Relaxed point defects in Ca8Si8Ba5Sr3 (P4mm)

Each is one defect in a periodic cell, named by the atoms that it adds and removes. Nearby atoms may have rearranged, and its site needn't be the most stable one. Unless it was free, the lattice is the bulk crystal's, which may come from another functional.

Ba in place of one Si atom (Ba11Ca16Si15Sr6, charge +2, atomic moments summing to 0.5 μB), relaxed in r2SCAN+rVV10:
48
Lattice="0 9.9835 -7.8175 9.9835 0 -7.8175 -9.9835 0 -7.8175" pbc="T T T"
Ba -0.008 9.769 -20.621
Ba 2.392 7.231 -18.453
Ba -2.499 7.713 -18.466
Si -5.007 9.978 -17.515
Si 0.066 4.983 -17.363
Ca -2.548 4.954 -15.842
Ca -5.061 7.405 -15.841
Ca 4.974 7.574 -15.822
Ca -7.395 9.916 -15.697
Ca 0.06 2.509 -15.567
Ca -0.03 7.499 -15.642
Ca 2.545 5.015 -15.444
Si -2.529 2.578 -13.975
Si -2.598 7.355 -13.983
Si 2.556 7.65 -14.019
Si 7.507 7.57 -13.976
Si -7.541 7.37 -13.948
Sr -4.93 4.891 -12.886
Sr -0.49 5.095 -12.856
Sr 5.25 5.722 -12.851
Sr -5.075 9.016 -12.752
Ba 0.201 9.921 -12.812
Ba 4.772 2.429 -12.047
Ba 2.399 7.273 -10.774
Ba -2.647 2.372 -10.707
Ba 7.929 2.42 -10.653
Ba -7.46 2.57 -10.721
Ba 1.727 2.598 -10.747
Ba -2.406 7.596 -10.676
Si 4.905 4.938 -9.765
Si 5.036 0.043 -9.73
Si -5.089 4.996 -9.648
Si -0.14 5.014 -9.645
Si -0.193 0.055 -9.479
Ca 2.467 0.081 -8.054
Ca -5.05 2.493 -7.863
Ca 4.949 2.505 -7.949
Ca 2.443 4.928 -7.858
Ca -2.611 5.018 -7.921
Ca -0.007 7.476 -7.876
Ca 7.468 0.075 -7.812
Ca -0.126 2.537 -7.714
Ca -2.684 0.049 -7.633
Si 2.476 2.487 -6.177
Si -2.579 2.693 -6.054
Sr 4.827 0.039 -5.086
Sr -0.147 5.088 -5.012
Si 0.051 0.029 -1.673

Ba in place of one Si atom (Ba11Ca16Si15Sr6, charge +4), relaxed in r2SCAN+rVV10:
48
Lattice="0 9.9835 -7.8175 9.9835 0 -7.8175 -9.9835 0 -7.8175" pbc="T T T"
Ba 2.507 7.267 -18.473
Ba -2.494 6.769 -18.4
Si 0.045 4.932 -17.352
Ca -4.909 7.489 -15.788
Ca 0.067 2.436 -15.669
Ca 4.983 7.541 -15.655
Ca 2.428 9.951 -15.708
Ca 2.527 4.978 -15.595
Ca 7.504 9.977 -15.553
Ca -2.451 4.877 -15.481
Ca -0.035 7.368 -15.495
Si 2.639 2.528 -13.896
Si -7.282 7.532 -13.917
Si -2.543 7.46 -13.925
Si 2.467 7.46 -13.895
Si -2.36 2.449 -13.779
Si 7.377 7.542 -13.757
Sr -4.973 5.295 -12.867
Ba 0.832 0.103 -12.767
Sr 4.905 5.069 -12.815
Sr 4.468 9.749 -12.806
Sr -4.953 9.824 -12.754
Sr 0.142 4.785 -12.746
Ba -2.274 0.012 -11.6
Ba -7.255 2.608 -10.687
Ba -2.355 7.547 -10.654
Ba 7.383 2.384 -10.635
Ba 2.808 2.641 -10.574
Ba -2.671 3.2 -10.611
Ba 2.318 7.391 -10.598
Si -4.842 0.057 -9.659
Si -5.008 5.101 -9.56
Si 4.928 0.036 -9.548
Si 5.034 4.86 -9.51
Si 0.012 5.064 -9.498
Si 0.041 9.901 -9.424
Ca -7.337 0.009 -7.967
Ca -0.034 2.55 -7.888
Ca -2.506 -0.001 -7.7
Ca -4.888 2.517 -7.743
Ca 2.532 4.99 -7.735
Ca 5.021 2.424 -7.593
Ca -2.489 5.1 -7.645
Ca 0.033 7.515 -7.577
Si 2.401 2.428 -6.129
Si -2.423 2.544 -6.076
Ba 0.016 0.084 -4.869
Sr 0.069 4.707 -4.931

Ba in place of one Si atom (Ba11Ca16Si15Sr6, charge -2), relaxed in r2SCAN+rVV10:
48
Lattice="0 9.9835 -7.8175 9.9835 0 -7.8175 -9.9835 0 -7.8175" pbc="T T T"
Ba -0.143 9.786 -20.517
Ba 2.407 7.408 -18.521
Ba -2.544 7.568 -18.433
Si 0.015 5.021 -17.436
Ca -7.492 9.954 -16.194
Ca 0.02 2.44 -15.711
Ca -2.466 4.997 -15.723
Ca 4.954 7.502 -15.728
Ca -4.996 7.607 -15.661
Ca 2.515 4.952 -15.605
Ca 0.013 7.465 -15.63
Si -2.538 2.572 -13.963
Si 2.533 7.543 -13.993
Si -2.484 7.442 -13.907
Si 7.402 7.483 -13.917
Si -7.386 7.925 -13.931
Ba 2.786 1.485 -13.249
Ba 0.123 9.936 -12.853
Sr 4.943 9.955 -12.919
Sr -0.068 4.918 -12.754
Sr -4.673 4.998 -12.83
Sr 5.135 5.089 -12.788
Sr -4.63 9.474 -12.582
Ba -2.364 2.37 -10.755
Ba -7.452 2.697 -10.837
Ba 2.525 7.233 -10.789
Ba 7.301 2.396 -10.672
Ba -2.276 7.434 -10.597
Ba 2.493 2.705 -10.265
Si -4.875 0.021 -9.831
Si -5.006 5.062 -9.685
Si 4.961 0.065 -9.525
Si 0.024 5.093 -9.476
Si 4.957 5.073 -9.502
Si -0.06 0.05 -9.421
Ca -4.955 2.491 -8.095
Ca 2.477 0.036 -7.872
Ca -2.553 5.026 -7.893
Ca 7.433 0.041 -7.808
Ca -2.553 0.053 -7.768
Ca -0.074 2.593 -7.764
Ca 4.959 2.582 -7.77
Ca 0.029 7.607 -7.748
Ca 2.49 5.211 -7.558
Si 2.442 2.587 -6.201
Si -2.627 2.594 -6.118
Sr -0.386 4.974 -4.96
Si -0.183 0.004 -1.851

Ba in place of one Si atom (Ba11Ca16Si15Sr6, charge +3, atomic moments summing to 0.2 μB), relaxed in r2SCAN+rVV10:
48
Lattice="0 9.9835 -7.8175 9.9835 0 -7.8175 -9.9835 0 -7.8175" pbc="T T T"
Ba 0.043 9.743 -20.639
Ba 2.406 7.242 -18.478
Ba -2.495 7.714 -18.442
Si -5.005 9.978 -17.483
Si 0.071 4.982 -17.366
Ca -2.552 4.959 -15.864
Ca -5.06 7.382 -15.849
Ca 4.983 7.584 -15.836
Ca -7.415 9.901 -15.717
Ca 0.07 2.514 -15.56
Ca -0.043 7.506 -15.634
Ca 2.516 5.052 -15.484
Si -2.498 2.599 -13.975
Si -2.619 7.348 -13.977
Si -7.539 7.375 -13.959
Si 2.568 7.635 -14.02
Si 7.509 7.564 -13.967
Sr -4.914 4.887 -12.868
Sr 5.248 5.702 -12.887
Sr -0.524 5.105 -12.831
Sr -5.096 9.032 -12.766
Ba 0.256 9.933 -12.817
Ba 4.731 2.421 -12.036
Ba 2.4 7.22 -10.795
Ba -2.626 2.354 -10.713
Ba 7.942 2.425 -10.675
Ba -7.473 2.592 -10.728
Ba 1.713 2.58 -10.702
Ba -2.389 7.65 -10.659
Si 4.897 4.92 -9.793
Si 5.031 0.061 -9.733
Si -5.101 5.005 -9.623
Si -0.127 5.003 -9.623
Si -0.192 0.059 -9.481
Ca 2.468 0.064 -8.049
Ca -5.044 2.493 -7.891
Ca 4.958 2.506 -7.935
Ca -2.606 5.027 -7.948
Ca -0.011 7.478 -7.88
Ca 7.48 0.082 -7.793
Ca 2.449 4.926 -7.83
Ca -0.137 2.53 -7.69
Ca -2.657 0.031 -7.628
Si 2.486 2.473 -6.182
Si -2.631 2.69 -6.074
Sr 4.806 0.043 -5.058
Sr -0.169 5.102 -5.001
Si 0.045 0.045 -1.669

Ba in place of one Si atom (Ba11Ca16Si15Sr6, charge -1, atomic moments summing to 0.3 μB), relaxed in r2SCAN+rVV10:
48
Lattice="0 9.9835 -7.8175 9.9835 0 -7.8175 -9.9835 0 -7.8175" pbc="T T T"
Ba -0.256 9.806 -20.519
Ba 2.437 7.405 -18.524
Ba -2.555 7.541 -18.441
Si 0.013 5.017 -17.439
Ca -7.483 9.943 -16.197
Ca 0.032 2.441 -15.703
Ca -2.463 4.991 -15.707
Ca 4.954 7.516 -15.748
Ca -4.997 7.612 -15.651
Ca 2.52 4.951 -15.599
Ca 0.022 7.466 -15.635
Si -2.538 2.556 -13.962
Si 2.546 7.546 -14.002
Si -2.468 7.435 -13.91
Si 7.391 7.495 -13.924
Si -7.401 7.917 -13.92
Ba 2.757 1.434 -13.224
Sr 4.943 9.953 -12.911
Sr -0.072 4.931 -12.76
Sr -4.692 4.993 -12.83
Sr 5.136 5.139 -12.803
Ba 0.134 9.924 -12.84
Sr -4.555 9.471 -12.615
Ba -7.438 2.688 -10.816
Ba 2.513 7.232 -10.796
Ba -2.387 2.404 -10.743
Ba 7.382 2.411 -10.659
Ba -2.288 7.417 -10.611
Ba 2.473 2.759 -10.27
Si -4.869 0.013 -9.824
Si -4.995 5.049 -9.675
Si -0.175 9.978 -9.656
Si 4.948 0.085 -9.577
Si 0.017 5.087 -9.462
Si 4.957 5.087 -9.498
Si -0.051 0.053 -9.434
Ca -4.978 2.475 -8.068
Ca 2.479 0.045 -7.878
Ca -2.562 5.022 -7.878
Ca 7.416 0.045 -7.836
Ca -2.543 0.05 -7.789
Ca -0.085 2.578 -7.75
Ca 4.957 2.585 -7.782
Ca 0.02 7.603 -7.744
Ca 2.491 5.213 -7.558
Si 2.44 2.593 -6.198
Si -2.651 2.579 -6.094
Sr -0.327 4.964 -4.965

Sr in place of one Si atom (Ba10Ca16Si15Sr7, charge +2), loosely relaxed in r2SCAN+rVV10:
48
Lattice="0 9.9835 -7.8175 9.9835 0 -7.8175 -9.9835 0 -7.8175" pbc="T T T"
Ba 0.027 9.967 -20.555
Ba 1.855 6.866 -18.742
Ba -2.635 7.256 -18.468
Sr 4.103 9.145 -18.02
Si -0.154 4.823 -17.404
Si 0.499 9.945 -17.304
Ca 2.498 5.023 -15.656
Ca -4.914 7.503 -15.704
Ca 0.045 7.459 -15.638
Ca 7.439 9.924 -15.583
Ca -0.014 2.47 -15.534
Ca -2.525 4.94 -15.532
Ca 4.997 7.4 -15.089
Si 2.62 2.566 -13.975
Si -2.462 7.545 -14.01
Si -2.534 2.444 -13.893
Si -7.269 7.628 -13.893
Si 2.406 7.344 -13.774
Si 7.649 7.465 -13.807
Sr 0.131 5.099 -12.842
Sr -5.105 5.175 -12.801
Sr 4.911 4.677 -12.724
Ba -0.315 9.938 -12.666
Ba 2.364 2.67 -10.703
Ba -2.446 2.781 -10.735
Ba -2.357 7.367 -10.729
Ba -7.63 2.385 -10.642
Ba 7.435 2.475 -10.62
Ba 2.553 7.546 -10.634
Si 0.064 5.069 -9.6
Si -5.015 5.409 -9.605
Si -4.897 0.086 -9.528
Si 5.002 4.905 -9.548
Ca -2.267 0.038 -8.113
Ca -4.954 2.696 -8.051
Ca 0.112 2.529 -7.862
Ca -7.446 0.06 -7.821
Ca -2.476 5.113 -7.845
Ca 2.536 5.091 -7.773
Ca 4.928 2.478 -7.69
Ca 0.098 7.522 -7.738
Ca 2.446 0.014 -7.195
Si -2.467 2.553 -6.256
Si 2.479 2.723 -5.979
Sr -4.705 0.228 -5.596
Sr -0.267 4.714 -5.085
Sr 5.236 0.173 -4.842
Si -0.026 0.005 -1.614

Sr in place of one Si atom (Ba10Ca16Si15Sr7, charge +4), relaxed in r2SCAN+rVV10:
48
Lattice="0 9.9835 -7.8175 9.9835 0 -7.8175 -9.9835 0 -7.8175" pbc="T T T"
Ba 2.737 7.357 -18.488
Sr -1.023 9.102 -18.2
Si -0.053 5.402 -17.411
Si -4.534 9.924 -17.406
Si 4.917 9.978 -17.358
Ca 0.032 2.731 -15.879
Ca 2.531 5.083 -15.671
Ca -2.513 5.013 -15.621
Ca -4.948 7.467 -15.631
Ca 5.082 7.508 -15.536
Ca 2.542 9.935 -15.483
Ca 0.031 7.387 -15.182
Si 2.559 2.546 -14.032
Si -2.403 2.554 -13.934
Si -7.416 7.576 -13.946
Si 7.649 7.646 -13.851
Si -2.562 7.401 -13.823
Si 2.649 7.444 -13.822
Ba 0.245 0.225 -13.487
Sr 4.703 4.698 -12.898
Sr -4.923 5.069 -12.866
Sr -0.027 4.749 -12.73
Sr 5.183 9.944 -12.744
Sr -5.271 9.971 -12.726
Ba 6.827 6.761 -10.902
Ba 7.317 2.417 -10.66
Ba -7.358 2.66 -10.735
Ba -2.641 2.778 -10.67
Ba 2.439 7.305 -10.659
Ba 2.478 2.493 -10.578
Ba -2.478 7.526 -10.642
Si 4.813 4.806 -9.581
Si -4.946 5.047 -9.597
Si -0.001 4.915 -9.536
Ca -7.236 0.026 -8.082
Ca 7.469 0.061 -7.868
Ca -4.892 2.529 -7.863
Ca 0.067 7.468 -7.88
Ca -0.05 2.542 -7.656
Ca 4.974 2.468 -7.722
Ca 2.476 4.97 -7.719
Ca -2.478 5.092 -7.721
Ca -2.599 0.034 -7.314
Si 2.489 2.481 -6.074
Si -2.539 2.668 -6
Sr -0.04 5.195 -4.94
Ba 0.137 0.11 -4.787
Si 0.087 0.083 -1.591

Sr in place of one Si atom (Ba10Ca16Si15Sr7, charge +3, atomic moments summing to 0.2 μB), relaxed in r2SCAN+rVV10:
48
Lattice="0 9.9835 -7.8175 9.9835 0 -7.8175 -9.9835 0 -7.8175" pbc="T T T"
Ba 1.847 6.857 -18.712
Ba -2.625 7.245 -18.47
Sr 4.076 9.162 -18.115
Si -0.161 4.821 -17.4
Si 0.525 9.929 -17.299
Ca 2.498 5.007 -15.656
Ca -4.924 7.483 -15.718
Ca 0.039 7.457 -15.625
Ca -0.014 2.468 -15.546
Ca -2.524 4.946 -15.52
Ca 7.48 9.924 -15.544
Ca 5.003 7.404 -15.121
Si 2.635 2.548 -13.965
Si -2.479 7.575 -14
Si -2.521 2.445 -13.878
Si -7.277 7.622 -13.875
Si 2.416 7.327 -13.789
Si 7.636 7.457 -13.81
Sr 0.125 5.074 -12.85
Sr -5.109 5.204 -12.791
Ba 0.049 -0.001 -12.719
Sr 4.914 4.703 -12.747
Ba -0.298 9.981 -12.701
Ba 2.361 2.725 -10.685
Ba -2.459 2.806 -10.73
Ba -2.298 7.365 -10.714
Ba -7.624 2.384 -10.65
Ba 7.412 2.473 -10.602
Ba 2.559 7.571 -10.643
Si 4.998 4.887 -9.551
Si 0.044 5.052 -9.599
Si -5.016 5.412 -9.602
Si -4.911 0.077 -9.504
Si -0.042 9.977 -9.452
Ca -2.266 0.032 -8.135
Ca -4.957 2.695 -8.06
Ca 0.107 2.521 -7.867
Ca -7.47 0.051 -7.835
Ca -2.475 5.102 -7.834
Ca 2.525 5.091 -7.763
Ca 0.097 7.511 -7.728
Ca 4.933 2.513 -7.648
Ca 2.452 0.009 -7.202
Si -2.477 2.533 -6.236
Si 2.468 2.709 -5.985
Sr -4.718 0.219 -5.679
Sr -0.272 4.7 -5.071
Sr 5.267 0.173 -4.793

Ca in place of one Si atom (Ba10Ca17Si15Sr6, charge +2), loosely relaxed in r2SCAN+rVV10:
48
Lattice="0 9.9835 -7.8175 9.9835 0 -7.8175 -9.9835 0 -7.8175" pbc="T T T"
Ba 0.015 9.969 -20.556
Ba 2.016 7.024 -18.63
Ba -2.601 7.227 -18.481
Ca 4.251 9.461 -17.832
Si -0.103 4.881 -17.432
Si 0.504 9.949 -17.274
Ca 2.498 4.981 -15.685
Ca -4.937 7.478 -15.724
Ca -0.009 2.471 -15.578
Ca 0.041 7.45 -15.626
Ca 7.44 9.942 -15.634
Ca -2.518 4.939 -15.533
Ca 4.981 7.403 -15.148
Si 2.6 2.543 -13.971
Si -2.486 7.546 -14.032
Si -2.5 2.439 -13.899
Si -7.334 7.556 -13.925
Si 2.411 7.279 -13.785
Si 7.617 7.502 -13.826
Sr 0.138 5.06 -12.86
Sr -5.173 5.163 -12.808
Sr 4.849 4.723 -12.738
Ba -0.374 9.957 -12.681
Ba -2.399 7.317 -10.761
Ba -7.584 2.365 -10.659
Ba 7.454 2.551 -10.68
Ba 2.33 2.677 -10.712
Ba -2.488 2.821 -10.735
Ba 2.525 7.593 -10.649
Si 5.016 4.878 -9.565
Si 0.03 5.048 -9.609
Si -4.992 5.317 -9.596
Si -4.921 0.063 -9.539
Ca -2.287 0.03 -8.124
Ca -4.953 2.647 -8.002
Ca -7.463 0.036 -7.808
Ca 0.098 2.525 -7.84
Ca -2.478 5.091 -7.787
Ca 2.527 5.069 -7.841
Ca 0.061 7.517 -7.776
Ca 4.941 2.47 -7.665
Ca 2.44 0 -7.134
Si -2.47 2.524 -6.242
Si 2.485 2.74 -5.989
Sr -4.727 0.155 -5.548
Sr -0.131 4.793 -5.074
Sr 5.325 0.119 -4.868
Si -0.017 0.007 -1.642

Ca in place of one Si atom (Ba10Ca17Si15Sr6, charge +4), relaxed in r2SCAN+rVV10:
48
Lattice="0 9.9835 -7.8175 9.9835 0 -7.8175 -9.9835 0 -7.8175" pbc="T T T"
Ba -2.948 7.032 -18.591
Ba 2.73 7.299 -18.49
Ca -0.619 9.402 -17.862
Si -0.014 5.305 -17.393
Si -4.666 9.967 -17.391
Si 4.891 9.977 -17.379
Ca 0.025 2.671 -15.83
Ca -2.513 4.989 -15.631
Ca 2.533 5.035 -15.638
Ca -4.988 7.468 -15.63
Ca 5.055 7.492 -15.575
Ca 2.589 9.952 -15.437
Ca 0.022 7.308 -15.173
Si 2.521 2.517 -13.973
Si -2.441 2.521 -13.947
Si -2.58 7.393 -13.859
Si -7.463 7.542 -13.949
Si 7.591 7.588 -13.921
Si 2.634 7.444 -13.848
Ba 0.114 0.107 -13.428
Sr 4.825 4.82 -12.882
Sr -4.963 5.019 -12.899
Sr 5.24 9.955 -12.765
Sr -0.013 4.681 -12.72
Sr -5.314 9.982 -12.718
Ba 7.376 2.476 -10.697
Ba -7.387 2.614 -10.745
Ba -2.688 2.739 -10.674
Ba 2.481 7.371 -10.695
Ba -2.507 7.489 -10.691
Ba 2.55 2.557 -10.601
Si -0.006 4.886 -9.559
Si 4.904 4.902 -9.623
Si -4.967 5.019 -9.615
Ca -7.309 0.022 -8.02
Ca 7.437 0.038 -7.927
Ca 0.04 7.437 -7.936
Ca -4.948 2.532 -7.825
Ca 4.991 2.487 -7.775
Ca 2.49 4.988 -7.771
Ca -2.493 5.056 -7.758
Ca -0.03 2.592 -7.609
Ca -2.678 0.019 -7.337
Si 2.523 2.516 -6.094
Si -2.543 2.635 -6.03
Sr -0.034 5.251 -4.951
Ba 0.092 0.08 -4.818
Si 0.055 0.056 -1.622

Ca in place of one Si atom (Ba10Ca17Si15Sr6, charge -2), loosely relaxed in r2SCAN+rVV10:
48
Lattice="0 9.9835 -7.8175 9.9835 0 -7.8175 -9.9835 0 -7.8175" pbc="T T T"
Ba -0.154 9.817 -20.514
Ba 2.522 7.603 -18.584
Ba -2.481 7.493 -18.402
Si -0.047 5.03 -17.511
Si -4.946 9.928 -17.519
Si 4.984 9.971 -17.376
Si -0.013 9.972 -17.177
Ca 2.511 5.031 -15.888
Ca -0.024 2.516 -15.803
Ca -7.454 9.963 -15.814
Ca 4.994 7.467 -15.665
Ca -2.474 4.966 -15.637
Ca 0.022 7.431 -15.61
Ca -5.013 7.506 -15.637
Ca 2.511 9.924 -15.556
Ca 7.473 9.98 -15.639
Si -2.492 2.472 -13.948
Si 2.552 7.396 -13.941
Si -7.506 7.503 -13.948
Si -2.519 7.456 -13.896
Si 7.466 7.464 -13.884
Ca 2.648 2.619 -13.519
Sr -4.934 5.03 -12.88
Ba -0.049 9.926 -12.788
Sr 5.016 9.966 -12.837
Sr -0.168 5.117 -12.746
Sr 5.242 5.239 -12.731
Sr -4.855 9.79 -12.744
Ba -7.47 2.513 -10.784
Ba -2.364 2.515 -10.771
Ba 7.353 2.484 -10.747
Ba 2.492 7.351 -10.742
Ba -2.495 7.482 -10.633
Ba 2.453 2.469 -10.241
Si -4.944 5.033 -9.707
Si -0.009 4.984 -9.554
Si 4.997 4.996 -9.471
Si -0.034 9.943 -9.528
Ca -4.943 2.499 -8.082
Ca -2.55 0.016 -7.79
Ca 5.02 2.49 -7.774
Ca -2.514 4.991 -7.846
Ca 2.495 5.021 -7.765
Ca 0.002 7.472 -7.819
Ca -0.058 2.508 -7.73
Si 2.504 2.5 -6.184
Si -2.585 2.549 -6.122
Sr -0.023 5.01 -5.012

Ca in place of one Si atom (Ba10Ca17Si15Sr6, charge +3, atomic moments summing to 0.2 μB), relaxed in r2SCAN+rVV10:
48
Lattice="0 9.9835 -7.8175 9.9835 0 -7.8175 -9.9835 0 -7.8175" pbc="T T T"
Ba 2.194 6.855 -18.632
Ba -2.432 7.246 -18.497
Ca 3.661 9.934 -18.04
Si -0.063 4.847 -17.428
Si 0.644 9.934 -17.293
Ca -2.241 9.979 -15.915
Ca -4.902 7.445 -15.791
Ca 0.14 7.447 -15.653
Ca 0.001 2.445 -15.595
Ca -2.489 4.929 -15.594
Ca 2.507 4.869 -15.595
Ca 7.454 9.963 -15.578
Ca 4.914 7.439 -15.464
Ca 2.445 9.975 -14.871
Si -2.422 7.51 -14.018
Si 2.642 2.424 -13.904
Si -2.508 2.465 -13.893
Si 7.451 7.472 -13.867
Si -7.286 7.581 -13.915
Si 2.491 7.228 -13.782
Sr -4.725 9.967 -13.393
Sr -0.072 5.153 -12.868
Sr 4.936 4.963 -12.799
Sr -5.042 5.18 -12.842
Ba 0.105 0.055 -12.723
Sr 5.382 9.917 -12.63
Ba 2.283 3.093 -10.768
Ba -7.446 2.372 -10.663
Ba 7.35 2.529 -10.668
Ba -2.561 2.769 -10.707
Ba -2.509 7.415 -10.68
Ba 2.445 7.624 -10.636
Si 5.01 4.877 -9.579
Si -4.992 5.104 -9.603
Si -0.042 5.1 -9.58
Si -4.87 0.027 -9.516
Si -0.063 9.949 -9.441
Ca 0.133 2.506 -7.901
Ca -4.916 2.558 -7.892
Ca -7.46 0.005 -7.845
Ca -2.492 5.035 -7.782
Ca 2.506 5.115 -7.763
Ca 0.009 7.509 -7.688
Ca 4.915 2.527 -7.595
Si -2.412 2.449 -6.195
Si 2.447 2.744 -5.984
Sr -0.149 4.683 -5.042
Ba -0.326 0.035 -4.846

Ca in place of one Si atom (Ba10Ca17Si15Sr6, charge -1, atomic moments summing to 0.3 μB), loosely relaxed in r2SCAN+rVV10:
48
Lattice="0 9.9835 -7.8175 9.9835 0 -7.8175 -9.9835 0 -7.8175" pbc="T T T"
Ba -0.078 9.906 -20.555
Ba 2.483 7.523 -18.534
Ba -2.432 7.546 -18.433
Si -0.022 5.053 -17.504
Si -4.924 9.947 -17.521
Si 4.991 9.954 -17.356
Si -0.028 9.956 -17.261
Ca -0.077 2.554 -15.807
Ca 2.521 5.063 -15.797
Ca -7.413 9.921 -15.793
Ca -2.501 4.991 -15.686
Ca -4.99 7.48 -15.687
Ca 4.987 7.457 -15.673
Ca 0.004 7.452 -15.602
Ca 2.503 9.941 -15.61
Ca 7.473 9.978 -15.629
Si -2.503 2.508 -13.95
Si -7.472 7.483 -13.948
Si -2.525 7.454 -13.894
Si 2.529 7.468 -13.945
Si 7.463 7.464 -13.903
Ca 2.751 2.687 -13.44
Sr -4.952 5.021 -12.892
Sr 4.966 9.95 -12.849
Ba 0.003 9.982 -12.768
Sr -0.19 5.041 -12.748
Sr 5.231 5.238 -12.735
Sr -4.935 9.753 -12.746
Ba -7.439 2.54 -10.766
Ba -2.445 2.479 -10.719
Ba 7.29 2.466 -10.724
Ba 2.476 7.292 -10.732
Ba -2.5 7.457 -10.618
Ba 2.482 2.49 -10.292
Si -4.97 5.015 -9.731
Si -0.026 4.993 -9.539
Si 4.979 4.979 -9.517
Si -0.012 9.96 -9.509
Ca -4.9 2.507 -8.001
Ca -2.526 4.987 -7.852
Ca -2.533 0.002 -7.781
Ca -0.047 2.501 -7.79
Ca 5.01 2.485 -7.779
Ca 2.487 5.01 -7.772
Ca 0.001 7.473 -7.805
Si 2.495 2.497 -6.163
Si -2.514 2.534 -6.122
Sr -0.035 4.964 -5.019

One Ba vacancy (Ba19Ca32Si32Sr12, charge -2), relaxed in r2SCAN+rVV10:
95
Lattice="0 0 -15.635 9.9835 9.9835 -7.8175 9.9835 -9.9835 -7.8175" pbc="T T T"
Ba 17.652 2.312 -26.425
Si 15.009 -0.001 -25.268
Ca 12.5 -4.963 -23.499
Ca 15.01 -2.503 -23.512
Ca 12.512 -0.001 -23.5
Ca 15.009 2.502 -23.511
Ca 12.499 4.964 -23.499
Ca 17.468 0 -23.4
Ca 9.983 -7.541 -23.247
Ca 9.984 7.539 -23.237
Si 12.626 -7.337 -21.781
Si 12.506 -2.487 -21.775
Si 12.504 2.487 -21.775
Si 17.435 -2.53 -21.703
Si 17.434 2.53 -21.702
Sr 9.991 -4.912 -20.652
Sr 9.987 4.896 -20.65
Ba 9.983 -0.002 -20.629
Sr 14.982 -0.004 -20.616
Ba 7.671 7.665 -18.611
Ba 7.453 -2.542 -18.516
Ba 12.513 -2.538 -18.518
Ba 7.445 2.538 -18.516
Ba 12.521 2.535 -18.515
Si 5.007 -5.004 -17.458
Si 5.006 5.001 -17.457
Si 9.985 -5.02 -17.449
Si 4.96 0 -17.397
Si 9.985 -0.002 -17.356
Si 15.006 -0.001 -17.396
Si 9.985 5.018 -17.449
Ca 7.482 -5.027 -15.687
Ca 12.488 -5.026 -15.69
Ca 5.019 -2.514 -15.686
Ca 9.983 -2.525 -15.686
Ca 14.944 -2.515 -15.686
Ca 7.493 -0.001 -15.681
Ca 12.474 -0.001 -15.675
Ca 5.018 2.513 -15.682
Ca 9.983 2.524 -15.687
Ca 14.945 2.514 -15.684
Ca 7.482 5.024 -15.686
Ca 12.488 5.024 -15.692
Ca 9.983 -7.484 -15.587
Ca 9.985 7.482 -15.586
Ca 2.443 0 -15.416
Ca 17.525 0.001 -15.427
Si 2.647 -2.646 -13.965
Si 17.316 -2.64 -13.969
Si 7.495 -2.522 -13.958
Si 12.466 -2.524 -13.96
Si 7.495 2.519 -13.958
Si 12.466 2.523 -13.96
Si 17.319 2.642 -13.968
Si 12.515 7.449 -13.887
Sr 4.962 -4.96 -12.848
Sr 9.989 -4.993 -12.8
Sr 5.085 -0.002 -12.833
Ba 9.985 0.003 -12.809
Sr 14.902 -0.006 -12.839
Sr 4.963 4.962 -12.847
Sr 9.99 4.99 -12.799
Ba 2.311 -2.312 -10.794
Ba 2.317 2.308 -10.791
Ba 7.444 -2.54 -10.696
Ba 12.519 -2.529 -10.701
Ba 7.442 2.539 -10.699
Ba 12.523 2.528 -10.702
Ba 7.505 -7.504 -10.597
Ba 7.508 7.503 -10.598
Si 4.986 -4.983 -9.642
Si 9.99 -5.022 -9.581
Si 4.97 -0.001 -9.629
Si 4.986 4.981 -9.639
Si 9.989 5.023 -9.58
Si 9.989 -0.002 -9.538
Si 0.002 -0.001 -9.381
Ca 7.472 -4.965 -7.862
Ca 4.959 -2.504 -7.879
Ca 9.985 -2.493 -7.864
Ca 7.463 0 -7.867
Ca 4.96 2.502 -7.874
Ca 9.986 2.491 -7.869
Ca 7.473 4.965 -7.859
Ca 2.503 -0.002 -7.766
Si 7.462 -2.485 -6.14
Si 2.53 2.531 -6.071
Si 7.465 2.485 -6.14
Sr 5.023 -5.021 -5.03
Sr 4.996 -0.005 -4.983
Sr 5.023 5.023 -5.03
Ba 0 0.002 -4.934
Ba 2.475 -2.477 -2.782
Ba 2.478 2.476 -2.787
Si 0.004 -0.003 -1.631
